Relaxed structures: amorphous SiO2/HfO2 with an oxide layer of 75% Ba and 25% Bi

Each slab has the added oxide between SiO2 below and HfO2 above. Learned potentials melted, quenched and relaxed it. DFT then relaxed only its middle, for up to 12 steps.

A slab (Ba6Bi2Hf24O105Si24), relaxed in r2SCAN:
161
Lattice="10.5 0 0 0 10.5 0 0 0 30" pbc="T T F"
O 8.34 2.939 5.318
O 9.342 5.638 5.557
O 2.795 9.296 5.748
O 4.373 0.968 5.906
O 0.444 3.66 5.916
O 0.24 7.899 5.881
Si 9.357 4.074 6.004
O 2.63 5.498 6.022
O 7.881 7.636 6.278
O 5.598 9.187 6.328
O 5.832 3.13 6.446
Si 9.432 7.019 6.425
O 2.979 3.093 6.523
Si 4.148 9.952 6.453
Si 1.805 4.212 6.648
O 5.072 6.774 6.616
Si 1.552 8.604 6.621
Si 7.42 2.819 6.726
Si 4.413 2.364 6.754
Si 6.339 7.835 6.892
Si 3.541 6.37 7.071
O 8.438 3.956 7.402
O 2.469 7.542 7.485
O 0.802 9.751 7.484
O 7.462 1.465 7.659
O 9.897 6.681 7.965
O 3.784 10.035 8.046
O 1.189 4.68 8.105
O 4.423 2.023 8.343
O 3.766 5.393 8.345
O 6.7 7.83 8.47
Si 0.62 0.262 8.724
O 9.77 1.144 8.71
O 1.883 1.278 8.724
Si 3.447 0.871 8.907
Si 0.252 5.694 8.966
Si 8.202 1.289 9.114
O 5.753 4.196 9.75
Si 4.415 5.161 9.824
O 1.089 6.886 9.769
O 7.859 10.379 9.793
Si 6.476 7.37 9.982
O 0.652 9.68 9.964
O 7.64 2.409 10.109
O 9.901 4.915 10.105
O 7.773 6.442 10.202
O 5.086 6.612 10.275
O 3.785 0.589 10.464
Si 1.331 8.299 10.546
O 2.883 8.665 10.811
Si 6.619 3.416 10.886
O 3.317 4.786 10.886
O 6.495 8.601 11.01
Si 8.704 5.492 11.062
Si 7.684 9.703 11.253
O 9.016 8.776 11.514
O 7.784 4.317 11.652
Si 3.344 10.036 11.693
Ba 1.828 2.836 11.934
O 5.617 2.92 12.03
O 0.847 7.935 12.081
O 9.292 6.294 12.357
O 7.447 0.097 12.523
O 2.174 0.272 12.507
Si 9.804 7.844 12.549
Ba 3.618 6.565 12.825
O 4.41 9.444 12.751
Si 5.098 3.633 13.491
O 5.65 5.165 13.554
O 3.496 3.595 13.67
O 0.06 3.127 13.754
Bi 6.29 8.78 13.996
Ba 9.534 0.885 14.069
O 9.661 8.375 14.059
Ba 8.255 4.48 14.451
O 5.92 2.728 14.556
O 4.668 7.801 15.046
Ba 3.15 10.296 15.04
O 6.062 10.305 15.352
O 10.077 6.159 15.456
O 7.693 7.472 15.498
Si 9.308 7.538 15.494
O 0.72 0.259 15.842
Ba 1.38 4.051 15.802
Hf 6.132 1.544 16.119
O 8.176 1.824 16.09
Bi 5.478 6.373 16.44
O 4.164 1.771 16.576
O 9.769 8.637 16.683
O 7.145 4.276 16.811
O 3.455 5.636 16.845
Si 0.552 9.733 17.035
O 2.024 9.091 17.341
Hf 8.186 3.027 17.74
O 10.068 3.719 17.959
O 2.402 3.357 18.2
O 6.593 1.619 18.332
O 5.089 7.687 18.328
O 10.323 10.27 18.417
Hf 3.794 2.013 18.471
O 4.691 10.472 18.465
Hf 3.277 5.114 18.729
O 4.87 3.851 18.802
O 0.154 7.276 18.752
Hf 9.078 8.404 18.873
O 7.736 6.938 19.004
Hf 3.273 9.016 18.995
O 2.377 0.698 19.218
O 2.894 7.033 19.357
O 7.332 9.358 19.638
O 7.993 3.669 19.698
Hf 6.003 0.273 19.879
Hf 10.379 3.966 19.887
O 1.637 5.001 19.998
Hf 6.164 7.504 19.987
Hf 0.724 0.213 20.228
Hf 6.155 3.812 20.333
Hf 1.105 7.012 20.394
O 1.864 9.008 20.432
O 5.062 2.044 20.589
O 10.32 2.04 20.582
O 5.363 5.651 20.578
O 4.844 9.123 20.599
O 9.857 9.061 20.635
O 9.864 5.694 20.722
O 3.038 0.333 22.272
O 8.289 0.332 22.262
O 3.038 3.832 22.271
O 8.289 3.831 22.261
O 3.039 7.33 22.272
O 8.29 7.331 22.261
O 0.315 0.327 22.463
O 5.563 0.327 22.466
O 0.316 3.828 22.462
O 5.564 3.827 22.466
O 0.317 7.329 22.459
O 5.564 7.326 22.465
Hf 9.703 2.078 22.746
Hf 9.703 5.578 22.746
Hf 9.703 9.077 22.746
Hf 4.45 2.078 22.758
Hf 4.45 5.577 22.758
Hf 4.452 9.077 22.757
Hf 7.04 0.326 23.848
Hf 7.04 3.826 23.848
Hf 7.039 7.326 23.847
Hf 1.786 0.326 23.854
Hf 1.786 3.827 23.854
Hf 1.785 7.327 23.853
O 3.08 2.08 24.231
O 8.333 2.08 24.218
O 3.08 5.577 24.23
O 8.332 5.579 24.216
O 3.08 9.079 24.228
O 8.332 9.079 24.216
O 0.639 2.077 24.274
O 5.893 2.076 24.279
O 0.638 5.578 24.276
O 5.892 5.577 24.279
O 0.638 9.076 24.276
O 5.892 9.076 24.279

A slab (Ba6Bi2Hf24O105Si24), relaxed in r2SCAN:
161
Lattice="10.5 0 0 0 10.5 0 0 0 30" pbc="T T F"
O 6.88 1.986 5.439
O 9.453 3.037 5.429
O 0.9 5.006 5.533
O 8.8 5.603 5.654
O 7.811 8.13 5.675
O 8.746 0.333 5.812
O 3.539 5.602 5.831
O 6.226 5.941 5.933
Si 8.409 1.913 6.015
Si 9.922 4.499 6.049
O 1.839 7.519 6.043
O 4.389 0.881 6.092
O 4.967 3.49 6.138
Si 2.026 5.938 6.296
Si 7.684 6.596 6.276
O 2.057 10.131 6.344
Si 5.539 1.998 6.362
Si 4.941 5.082 6.449
O 10.185 8.838 6.362
Si 8.664 9.329 6.423
Si 1.22 8.806 6.786
Si 3.386 0.126 7.133
O 8.416 2.32 7.586
O 10.035 4.465 7.678
O 3.985 9.291 7.819
O 5.978 1.661 7.908
O 1.813 5.718 7.897
O 7.998 6.759 7.89
O 8.048 9.364 7.943
O 4.933 5.23 8.053
O 3.024 1.074 8.377
O 1.264 8.725 8.408
O 1.68 3.224 8.475
Si 0.859 4.606 8.592
O 5.887 7.891 8.602
Si 7.259 2.281 8.702
Si 7.469 8.053 8.742
Si 4.512 8.521 9.12
Si 2.89 2.434 9.2
O 6.842 3.757 9.183
O 4.234 3.258 9.314
Si 5.35 4.447 9.421
O 3.325 7.484 9.558
Si 1.822 8.118 9.776
O 7.559 1.318 10.01
O 0.498 4.791 10.194
O 0.569 7.257 10.248
O 7.918 8.198 10.258
O 4.627 9.658 10.268
O 2.67 1.999 10.77
O 5.372 5.155 10.83
O 2.154 9.148 11.033
Si 0.051 6.027 11.156
O 5.431 1.879 11.396
O 8.908 6.06 11.366
Si 6.888 1.137 11.483
Si 3.657 9.471 11.559
Si 8.264 7.536 11.668
Si 3.871 1.837 11.857
O 6.664 10.11 12.017
O 3.608 0.325 12.45
O 9.395 8.388 12.438
O 4.492 8.419 12.466
O 7.724 1.988 12.585
O 6.94 7.535 12.641
O 0.608 6.392 12.652
Si 6.018 8.906 12.932
Bi 0.718 0.578 13.041
O 3.774 2.891 13.039
Ba 6.039 4.354 13.079
O 10.322 2.67 13.159
Si 10.46 7.7 13.51
Si 8.922 2.124 13.779
O 1.011 8.863 13.879
O 9.38 0.589 14.224
O 2.158 4.83 14.488
O 5.923 9.259 14.463
O 1.904 1.163 14.686
Hf 2.737 3.019 14.818
O 9.721 7.159 14.826
O 8.276 3.05 14.909
Bi 2.985 6.804 14.871
O 4.734 5.957 15.682
O 4.463 3.189 15.777
Ba 7.179 7.369 15.782
Ba 4.433 0.174 15.935
Ba 10.282 4.849 15.995
Ba 10.491 9.726 16.321
O 2.88 8.818 16.451
O 2.167 3.194 16.814
O 2.255 6.162 16.785
O 7.994 9.393 16.997
O 7.81 5.24 17.064
Hf 3.798 4.723 17.199
Ba 7.367 2.48 17.366
Hf 2.559 7.843 18.07
O 5.668 0.316 18.347
O 5.456 4.156 18.348
O 0.602 7.816 18.305
O 0.831 0.72 18.421
O 0.024 3.781 18.389
O 4.034 6.553 18.592
Hf 1.622 2.574 18.683
O 6.571 7.558 18.736
Hf 7.388 9.638 18.795
Hf 7.171 5.49 18.86
O 8.493 0.846 19.06
O 2.939 4.213 19.084
O 3.625 9.012 19.496
O 7.936 3.776 19.603
O 3.319 1.841 19.701
O 8.856 6.127 19.73
Hf 10.149 0.356 20.042
Hf 5.023 7.547 20.042
O 8.917 9.038 19.958
Hf 4.624 0.389 20.057
Hf 4.582 3.704 20.133
Hf 9.774 4.243 20.141
Hf 10.268 7.537 20.102
O 0.456 2.312 20.541
O 5.731 2.122 20.596
O 5.707 5.613 20.569
O 0.696 5.74 20.642
O 6.002 9.322 20.606
O 0.83 9.255 20.663
O 4.708 0.474 22.249
O 9.957 0.471 22.245
O 4.707 3.971 22.25
O 9.956 3.967 22.241
O 4.707 7.471 22.248
O 9.955 7.47 22.241
O 1.987 0.47 22.44
O 7.237 0.476 22.443
O 1.987 3.973 22.436
O 7.236 3.974 22.443
O 1.986 7.471 22.441
O 7.236 7.475 22.448
Hf 0.872 2.221 22.722
Hf 6.121 2.224 22.732
Hf 0.874 5.72 22.723
Hf 6.124 5.724 22.733
Hf 0.874 9.221 22.725
Hf 6.125 9.225 22.731
Hf 3.46 0.471 23.832
Hf 8.711 0.473 23.832
Hf 3.458 3.971 23.832
Hf 8.712 3.971 23.83
Hf 3.46 7.47 23.833
Hf 8.714 7.471 23.833
O 2.315 2.224 24.248
O 4.757 2.221 24.209
O 10.009 2.222 24.201
O 4.758 5.722 24.208
O 10.01 5.719 24.198
O 4.758 9.221 24.205
O 10.01 9.216 24.201
O 7.566 2.225 24.257
O 2.315 5.721 24.254
O 7.568 5.722 24.259
O 2.315 9.222 24.255
O 7.568 9.227 24.258

A slab (Ba6Bi2Hf24O105Si24), relaxed in r2SCAN:
161
Lattice="10.5 0 0 0 10.5 0 0 0 30" pbc="T T F"
O 8.882 0.385 5.125
O 0.942 1.291 5.218
O 0.524 9.231 5.348
O 6.196 0.616 5.437
O 3.593 0.827 5.352
O 0.556 6.672 5.579
Si 10.387 0.167 5.705
O 7.774 2.646 5.918
O 2.601 3.229 5.86
Si 7.65 1.052 5.971
Si 2.325 1.642 5.961
O 9.667 4.363 6.076
O 2.803 8.039 6.084
Si 1.197 8.036 6.2
Si 4.857 0.524 6.336
O 7.023 5.058 6.341
O 5.389 7.23 6.267
Si 0.125 5.529 6.646
Si 8.195 3.984 6.697
O 4.294 5.002 6.672
Si 5.708 5.776 6.929
Si 4.173 8.086 6.944
O 4.696 9.592 7.037
Si 2.924 4.26 7.075
O 10.269 0.291 7.315
O 1.544 5.079 7.306
O 7.701 0.554 7.523
O 2.305 1.253 7.564
O 4.858 1.587 7.593
O 9.619 6.216 7.74
O 0.794 8.129 7.798
O 8.791 8.791 8.22
Si 8.999 10.402 8.225
O 8.339 3.732 8.294
O 3.883 7.493 8.438
Si 3.509 1.893 8.471
O 3.242 3.494 8.48
O 5.988 5.991 8.516
Si 9.894 7.629 8.476
Si 5.04 6.923 9.516
O 9.118 0.407 9.685
O 3.638 1.086 9.837
Si 8.65 3.777 9.897
Ba 6.481 1.089 10.111
O 10.142 7.507 10.081
O 10.088 3.075 10.151
O 8.853 5.339 10.248
O 6.012 8.08 10.229
O 4.208 6.112 10.627
Ba 1.296 9.626 10.712
O 7.487 3.196 10.804
O 1.816 2.269 11.119
Si 9.361 6.527 11.156
Si 3.305 1.647 11.442
Si 0.259 2.472 11.489
Si 6.921 8.368 11.611
O 7.712 9.803 11.642
O 4.563 2.548 11.726
O 8.035 7.209 11.761
O 10.093 1.061 11.96
Si 3.321 6.388 12.028
O 2.621 7.81 12.014
O 3.028 0.317 12.259
O 2.241 5.18 12.301
O 10.289 6.121 12.39
Si 9.014 10.463 12.615
O 0.166 3.542 12.691
O 5.945 8.346 12.872
O 9.927 9.234 13.049
Ba 6.187 3.974 13.069
Si 0.818 4.988 13.092
O 4.484 6.165 13.172
O 8.175 0.884 13.663
Si 5.473 7.219 14.021
Ba 2.479 9.401 14.237
O 6.741 6.356 14.466
O 5.292 2.18 14.719
O 0.715 5.189 14.657
Ba 9.259 7.122 14.858
O 4.591 8.055 15.05
Bi 6.931 0.485 15.303
Si 4.21 2.159 15.867
O 3.416 0.757 16.038
O 0.672 8.491 15.989
O 3.162 3.405 16.067
O 0.516 1.075 16.263
O 7.585 2.129 16.347
O 8.39 9.506 16.511
Bi 1.027 3.043 16.68
Hf 10.371 9.844 16.993
O 5.14 5.354 17.267
Ba 3.644 7.458 17.314
O 4.974 2.208 17.428
O 5.309 9.91 17.818
Hf 3.67 0.442 18.087
O 8.264 7.263 18.098
Hf 7.049 2.485 18.224
Hf 3.992 4.02 18.233
O 8.227 4.132 18.187
O 2.154 9.637 18.203
O 2.393 2.307 18.32
O 2.427 5.362 18.306
Hf 7.104 9.054 18.297
Hf 6.729 5.754 18.486
O 7.75 0.576 18.57
O 5.863 7.506 18.787
O 10.028 9.378 18.982
O 10.238 2.271 19.218
O 5.825 3.933 19.19
O 10.29 5.739 19.352
Hf 9.272 7.433 19.92
Hf 9.23 0.61 19.994
Hf 9.339 4.045 19.975
O 3.416 0.563 20.109
O 3.17 7.546 20.141
O 3.327 3.928 20.206
Hf 1.772 5.781 20.151
Hf 1.818 9.24 20.2
Hf 1.727 2.265 20.281
O 7.89 2.351 20.317
O 7.821 5.778 20.317
O 7.801 9.12 20.262
O 0.7 7.633 20.588
O 0.769 0.465 20.681
O 0.804 3.987 20.758
O 5.283 2.242 21.524
O 5.262 5.774 21.481
O 5.271 9.269 21.494
O 8.691 0.485 21.944
O 8.748 7.495 21.947
Hf 4.331 4.014 22.031
O 8.737 4.047 21.956
O 2.778 5.762 22.043
Hf 4.269 7.511 21.967
O 2.791 9.309 22.048
Hf 4.329 0.507 22.059
O 2.792 2.216 22.07
Hf 7.211 2.261 22.327
Hf 7.211 5.765 22.327
Hf 7.211 9.262 22.33
O 6.323 4.013 22.945
O 6.321 0.512 22.952
O 0.296 2.253 22.983
O 0.296 5.758 22.986
O 6.321 7.512 22.954
O 0.295 9.256 22.995
Hf 9.733 0.51 23.7
Hf 9.735 4.011 23.687
Hf 9.733 7.511 23.695
O 3.374 0.508 23.873
Hf 2.047 2.258 23.92
O 3.376 4.012 23.872
Hf 2.048 5.759 23.922
O 3.378 7.511 23.883
Hf 2.048 9.256 23.925
O 8.519 2.26 24.046
O 8.517 5.755 24.042
O 8.517 9.256 24.053
O 1.008 0.511 24.769
O 1.008 4.006 24.759
O 1.007 7.505 24.767

A slab (Ba6Bi2Hf24O105Si24), relaxed in r2SCAN:
161
Lattice="10.5 0 0 0 10.5 0 0 0 30" pbc="T T F"
O 8.595 2.858 5.357
O 0.786 3.398 5.534
O 10.207 0.818 5.622
O 5.875 2.416 5.679
O 2.65 5.409 5.696
O 3.262 2.797 5.832
O 3.583 8.041 5.906
O 1.741 9.798 5.898
Si 10.053 2.413 5.96
O 4.184 0.282 6.118
Si 2.167 3.931 6.237
Si 7.246 3.088 6.259
O 9.866 8.601 6.316
Si 4.482 1.883 6.363
Si 0.245 10.005 6.432
O 7.181 4.684 6.541
O 5.073 6.066 6.47
Si 3.532 6.531 6.51
O 7.477 7.368 6.507
Si 3.209 9.513 6.493
Si 6.567 6.095 7.044
Si 8.673 8.107 7.34
O 10.048 2.59 7.57
O 7.49 2.323 7.668
O 2.063 4.099 7.871
O 4.572 2.184 7.952
O 2.935 6.519 8.03
O 0.291 10.341 8.022
O 3.147 9.309 8.096
O 8.343 9.506 8.135
Si 8.811 2.454 8.59
O 8.938 7.068 8.609
O 6.499 6.269 8.665
Si 2.335 5.307 8.942
Si 9.527 10.202 9.032
O 8.999 1.155 9.51
Si 4.672 1.663 9.508
O 8.86 3.776 9.478
O 0.95 5.705 9.72
Si 7.711 6.879 9.676
Si 3.418 9.278 9.669
O 4.323 0.123 9.831
O 6.203 1.981 10.014
O 3.415 4.955 9.995
O 1.944 9.224 10.297
O 9.886 9.429 10.375
O 4.251 8.103 10.453
O 7.368 8.19 10.528
O 3.779 2.454 10.635
O 7.888 5.675 10.775
Si 8.681 4.242 10.995
Ba 5.425 4.823 10.972
Si 0.659 8.962 11.247
Si 0.687 5.837 11.313
Si 6.793 1.705 11.528
O 0.392 7.406 11.617
O 7.26 0.185 11.679
O 7.831 3.031 11.733
O 10.009 4.745 11.727
Si 7.358 9.027 12.013
Si 4.407 8.037 12.096
Si 3.919 2.354 12.277
O 1.815 5.382 12.318
O 5.523 2.038 12.512
O 5.863 8.543 12.548
O 0.922 9.913 12.533
O 4.176 6.489 12.608
O 3.343 9.037 12.729
O 2.948 1.208 12.83
O 3.729 3.839 12.929
O 8.448 8.717 13.073
Si 3.086 5.369 13.306
Si 2.372 10.22 13.279
O 2.74 5.668 14.787
O 2.185 10.111 14.816
Ba 10.223 9.174 15.341
O 7.722 5.487 15.395
Ba 10.2 4.945 15.536
Bi 5.776 4.979 15.654
Ba 6.767 8.63 15.895
O 8.347 0.181 16.011
Ba 2.719 1.488 16.643
Ba 2.85 7.917 16.673
O 0.292 6.977 16.78
Bi 8.206 1.972 16.929
O 5.805 3.264 16.867
O 5.321 6.651 16.895
O 5.023 10.097 16.878
O 0.538 3.209 17.034
O 1.124 9.955 17.26
O 6.849 1.44 18.508
O 6.723 8.455 18.588
O 9.45 1.437 18.684
O 9.41 4.943 18.66
Hf 0.01 6.763 18.743
O 9.435 8.602 18.724
O 4.248 1.551 18.794
O 4.223 4.89 18.756
O 6.732 5.027 18.771
O 4.2 8.449 18.812
Hf 5.466 10.208 18.798
O 1.479 1.533 18.89
Hf 5.581 3.274 18.946
Hf 0.378 3.357 19.029
Hf 5.547 6.706 18.99
Hf 0.392 10.196 19.053
O 1.421 5.287 19.16
O 1.476 8.052 19.282
Hf 8.152 1.43 20.317
Hf 2.91 1.51 20.338
Hf 3.012 4.864 20.327
Hf 8.139 4.988 20.269
Hf 8.091 8.527 20.251
O 7.025 3.163 20.415
Hf 3.016 8.611 20.395
O 6.983 10.257 20.39
O 6.956 6.785 20.515
O 1.797 10.246 20.543
O 1.811 3.247 20.566
O 9.542 3.235 20.717
O 4.062 6.713 20.715
O 9.519 6.727 20.685
O 4.307 10.25 20.708
O 4.33 3.242 20.761
O 9.517 10.263 20.776
O 3.13 1.487 22.43
O 8.381 1.492 22.424
O 3.127 4.99 22.427
O 8.375 4.992 22.425
O 3.129 8.49 22.43
O 8.378 8.484 22.427
O 0.406 1.485 22.626
O 5.658 1.487 22.617
O 0.404 4.987 22.63
O 5.654 4.987 22.618
O 0.406 8.48 22.629
O 5.656 8.487 22.619
Hf 4.54 3.236 22.908
Hf 9.791 3.236 22.912
Hf 4.54 6.737 22.907
Hf 9.79 6.734 22.917
Hf 4.539 10.237 22.912
Hf 9.793 10.234 22.911
Hf 1.877 1.484 24.015
Hf 7.127 1.487 24.007
Hf 1.878 4.984 24.016
Hf 7.124 4.986 24.009
Hf 1.877 8.483 24.017
Hf 7.125 8.485 24.009
O 0.729 3.235 24.442
O 3.17 3.236 24.381
O 5.977 3.236 24.435
O 8.418 3.239 24.38
O 0.731 6.734 24.448
O 3.173 6.737 24.384
O 5.978 6.737 24.433
O 8.419 6.735 24.389
O 0.729 10.233 24.44
O 3.171 10.239 24.387
O 5.979 10.237 24.435
O 8.419 10.239 24.378

A slab (Ba6Bi2Hf24O105Si24), relaxed in r2SCAN:
161
Lattice="10.5 0 0 0 10.5 0 0 0 29" pbc="T T F"
O 2.804 2.815 5.022
O 8.186 3.61 5.003
O 4.209 0.537 5.233
O 5.684 2.677 5.17
O 0.268 4.088 5.343
O 9.304 6.249 5.26
O 7.726 0.898 5.387
O 0.856 7.983 5.445
Si 4.201 2.12 5.595
Si 7.235 2.443 5.678
Si 9.264 4.665 5.677
O 8.827 8.846 5.686
O 6.186 9.282 5.666
O 3.549 8.567 5.753
Si 1.425 3.113 5.914
Si 9.853 7.605 5.996
Si 4.667 9.713 6.054
Si 7.643 9.903 6.079
O 0.707 1.694 6.308
Si 2.077 8.446 6.428
O 1.689 9.894 7.033
O 4.124 2.274 7.201
O 8.797 4.752 7.231
O 7.365 2.613 7.3
O 1.978 3.761 7.299
Si 0.971 0.713 7.59
O 10.065 7.369 7.622
O 4.688 10.034 7.642
O 2.145 7.383 7.661
O 7.71 10.076 7.69
Si 2.926 2.761 8.168
Si 7.881 3.848 8.218
O 10.11 0.345 8.353
O 1.993 1.491 8.598
O 6.495 4.56 8.635
Si 0.854 7.152 8.626
Si 6.105 9.918 8.56
O 3.75 3.699 9.259
O 5.945 8.457 9.3
O 8.764 3.146 9.433
O 0.664 8.655 9.509
O 5.802 0.638 9.604
O 0.957 5.923 9.619
Si 5.242 4.341 9.652
Si 10.07 9.881 9.678
O 8.707 9.054 10.045
O 5.096 5.879 10.149
Si 5.636 7.4 10.525
O 10.112 0.706 10.702
Si 9.111 2.096 10.724
O 5.744 3.19 10.706
Si 6.124 1.582 10.892
O 7.691 1.398 11.054
O 9.676 6.755 11.216
O 7.124 7.237 11.233
Si 8.598 7.968 11.244
Si 0.743 6.171 11.266
O 4.473 7.939 11.503
O 1.915 7.257 11.626
O 9.592 2.904 11.984
O 0.832 4.907 12.172
O 5.336 1.203 12.255
Si 3.339 7.154 12.426
Ba 2.775 3.327 12.498
O 8.899 8.765 12.604
O 3.853 5.663 12.815
Ba 8.272 4.928 13.027
Si 5.896 0.778 13.773
Ba 10.058 1.25 13.908
O 3.112 7.753 13.92
O 5.529 9.693 13.894
O 7.446 1.108 13.992
Si 9.175 8.279 14.152
O 2.164 1.474 14.277
O 9.519 6.734 14.357
O 5.724 7.029 14.448
O 10.228 9.304 14.816
O 5.144 1.671 14.947
Si 6.095 8.525 14.898
O 7.725 8.616 14.867
O 2.955 4.322 14.997
Hf 3.955 6.106 14.991
O 7.434 4.275 15.361
Ba 2.229 9.343 15.671
Bi 2.852 2.446 15.988
Bi 6.907 2.057 16.283
O 0.579 2.658 16.35
Ba 0.37 5.595 16.45
O 5.598 8.916 16.39
O 2.795 6.872 16.513
O 5.065 5.768 16.719
Hf 6.941 5.154 17.044
Ba 8.822 9.111 17.136
O 5.765 3.423 17.461
O 0.319 7.804 17.698
O 8.512 3.697 17.761
O 7.902 6.815 17.773
O 3.376 10.405 17.809
O 6.247 0.729 18.076
O 8.967 0.873 18.086
Hf 10.296 2.38 18.136
O 3.268 4.19 18.134
Hf 3.724 6.271 18.26
Hf 5.165 9.498 18.323
O 5.241 7.47 18.841
O 0.153 4.175 19.03
O 1.522 2.033 19.107
O 6.714 5.16 19.341
O 1.852 6.137 19.3
Hf 5.189 3.627 19.383
O 6.907 9.311 19.493
Hf 2.656 0.359 19.649
Hf 7.645 0.786 19.624
Hf 0.484 7.719 19.61
Hf 2.089 4.063 19.73
Hf 8.473 4.105 19.739
Hf 7.396 7.325 19.68
O 1.337 9.449 19.78
O 6.78 2.559 19.948
O 9.2 8.656 19.987
O 4.112 5.266 20.142
O 9.257 2.216 20.187
O 3.855 2.316 20.161
O 9.134 5.972 20.205
O 4.178 9.617 20.153
O 2.673 0.492 21.805
O 7.924 0.485 21.806
O 2.67 3.98 21.802
O 7.92 3.988 21.805
O 2.675 7.486 21.801
O 7.923 7.485 21.806
O 5.203 0.486 21.996
O 10.45 0.485 22.003
O 5.199 3.983 21.999
O 10.448 3.986 22.001
O 5.201 7.486 22.002
O 10.451 7.484 21.995
Hf 4.084 2.234 22.289
Hf 9.336 2.235 22.289
Hf 4.088 5.734 22.285
Hf 9.335 5.735 22.289
Hf 4.089 9.236 22.287
Hf 9.337 9.234 22.29
Hf 1.422 0.485 23.39
Hf 6.672 0.485 23.389
Hf 1.422 3.984 23.388
Hf 6.669 3.984 23.389
Hf 1.423 7.483 23.384
Hf 6.673 7.484 23.392
O 0.274 2.235 23.817
O 2.715 2.236 23.765
O 5.523 2.234 23.815
O 7.964 2.237 23.76
O 0.276 5.737 23.814
O 2.717 5.734 23.755
O 5.524 5.734 23.814
O 7.966 5.736 23.764
O 0.276 9.232 23.815
O 2.717 9.236 23.756
O 5.525 9.238 23.817
O 7.967 9.235 23.762

A slab (Ba6Bi2Hf24O105Si24), relaxed in r2SCAN:
161
Lattice="10.5 0 0 0 10.5 0 0 0 30" pbc="T T F"
O 7.322 1.73 5.438
O 6.641 9.567 5.518
O 9.236 10.458 5.546
O 7.495 7.1 5.704
O 0.609 8.67 5.663
O 7.77 4.581 5.755
O 1.306 0.767 5.906
Si 7.697 0.242 5.99
O 10.034 6.24 5.969
O 4.83 7.526 6.105
O 2.22 6.694 6.163
Si 6.352 8.117 6.25
Si 0.179 10.134 6.201
Si 7.357 3.101 6.344
Si 8.454 5.959 6.346
O 3.028 2.708 6.377
O 4.219 4.967 6.466
Si 0.727 7.261 6.463
Si 3.73 6.478 6.73
O 5.844 3.1 6.962
Si 1.938 1.7 7.078
Si 4.263 3.494 7.133
O 8.655 2.882 7.273
O 7.672 0.173 7.624
O 6.643 8.289 7.832
O 0.143 10.117 7.831
O 0.671 2.4 7.879
O 8.443 6.073 7.979
O 0.541 7.594 8.064
O 2.887 0.908 8.165
O 3.634 6.554 8.327
Si 9.725 2.888 8.46
Si 7.491 9.409 8.633
O 3.903 3.24 8.725
Si 0.024 8.908 8.912
O 10.012 4.357 9.095
O 8.907 8.889 9.221
Si 3.466 1.83 9.423
Si 9.104 5.652 9.366
O 9.097 2.004 9.663
Si 3.45 6.312 9.927
O 6.533 9.653 9.928
O 4.885 1.252 10.058
O 10.077 6.718 10.12
O 0.987 9.211 10.157
O 2.002 5.593 10.331
O 8.036 5.333 10.543
O 3.292 7.86 10.55
O 2.409 2.166 10.562
O 4.675 5.591 10.596
Si 5.961 0.339 10.867
Si 0.71 6.133 11.144
Si 2.004 8.567 11.25
Si 8.827 1.817 11.276
O 7.269 1.153 11.365
Ba 6.084 7.342 11.887
O 10.086 1.184 11.981
O 8.42 3.252 11.968
Si 8.721 4.831 12.009
O 10.386 4.994 11.967
O 1.155 7.411 12.033
Ba 5.428 3.576 12.111
O 5.15 10.149 12.105
O 2.51 9.661 12.295
Bi 1.622 2.549 12.5
O 3.43 1.47 12.998
Si 3.781 10.395 13.036
O 7.928 5.646 13.087
O 3.165 3.903 13.551
O 4.974 5.794 13.662
O 6.707 8.339 14.112
O 6.562 2.766 14.421
Si 3.677 5.194 14.409
O 2.446 6.261 14.516
Bi 8.661 8.522 14.495
O 3.87 9.969 14.556
O 9.85 2.571 14.767
O 8.783 0.043 14.954
O 10.414 5.512 15.245
Hf 8.033 1.914 15.332
Ba 6.942 5.397 15.437
Ba 1 10.47 15.49
Si 1.301 6.205 15.679
Ba 4.284 2.075 15.792
O 4.174 4.784 15.923
O 1.693 2.289 16.049
Hf 0.214 3.571 16.227
Ba 5.114 8.501 16.248
O 1.418 7.686 16.331
O 8.131 7.859 16.432
O 8.371 3.59 16.742
O 6.94 1.024 16.793
O 1.729 5.013 16.755
O 2.949 9.354 17.575
O 0.237 9.078 17.891
Hf 3.316 4.992 18.038
O 4.647 6.452 18.041
Si 1.736 8.313 17.967
O 10.344 2.99 18.198
O 4.32 3.245 18.18
Hf 8.802 7.945 18.29
O 9.529 5.995 18.392
O 5.298 10.059 18.393
Hf 7.004 0.474 18.621
O 1.935 6.784 18.595
Hf 8.507 4.019 18.731
O 8.659 9.961 18.849
O 7.071 7.695 19.094
O 7.263 2.355 19.278
O 6.795 4.86 19.325
O 1.81 0.949 19.523
Hf 3.629 10.007 19.532
O 1.812 4.463 19.554
O 1.875 8.909 19.693
Hf 5.429 3.15 19.817
Hf 0.496 6.1 19.847
Hf 5.6 6.626 19.785
Hf 0.16 10.016 19.817
Hf 0.869 2.671 19.895
O 9.902 8.013 20.234
O 4.528 1.307 20.285
O 4.412 4.85 20.305
O 4.426 8.249 20.324
O 9.853 1.317 20.376
O 9.779 4.464 20.353
O 0.482 2.955 21.966
O 5.73 2.96 21.959
O 0.483 6.461 21.965
O 5.731 6.457 21.957
O 0.483 9.957 21.969
O 5.732 9.958 21.959
O 3.201 2.958 22.151
O 8.456 2.96 22.159
O 3.205 6.459 22.159
O 8.454 6.462 22.153
O 3.204 9.961 22.152
O 8.457 9.958 22.159
Hf 4.321 1.21 22.438
Hf 4.318 4.708 22.44
Hf 9.568 4.712 22.444
Hf 4.321 8.21 22.438
Hf 9.573 8.209 22.45
Hf 9.572 1.209 22.451
Hf 1.734 2.957 23.549
Hf 6.982 2.958 23.545
Hf 1.734 6.458 23.549
Hf 6.981 6.458 23.544
Hf 6.984 9.957 23.545
Hf 1.739 9.958 23.55
O 0.44 1.21 23.926
O 5.688 1.211 23.912
O 0.437 4.713 23.917
O 5.684 4.709 23.916
O 0.443 8.208 23.924
O 5.689 8.21 23.913
O 2.884 1.209 23.968
O 8.129 1.208 23.971
O 2.879 4.705 23.969
O 8.127 4.711 23.968
O 2.885 8.212 23.968
O 8.131 8.206 23.972
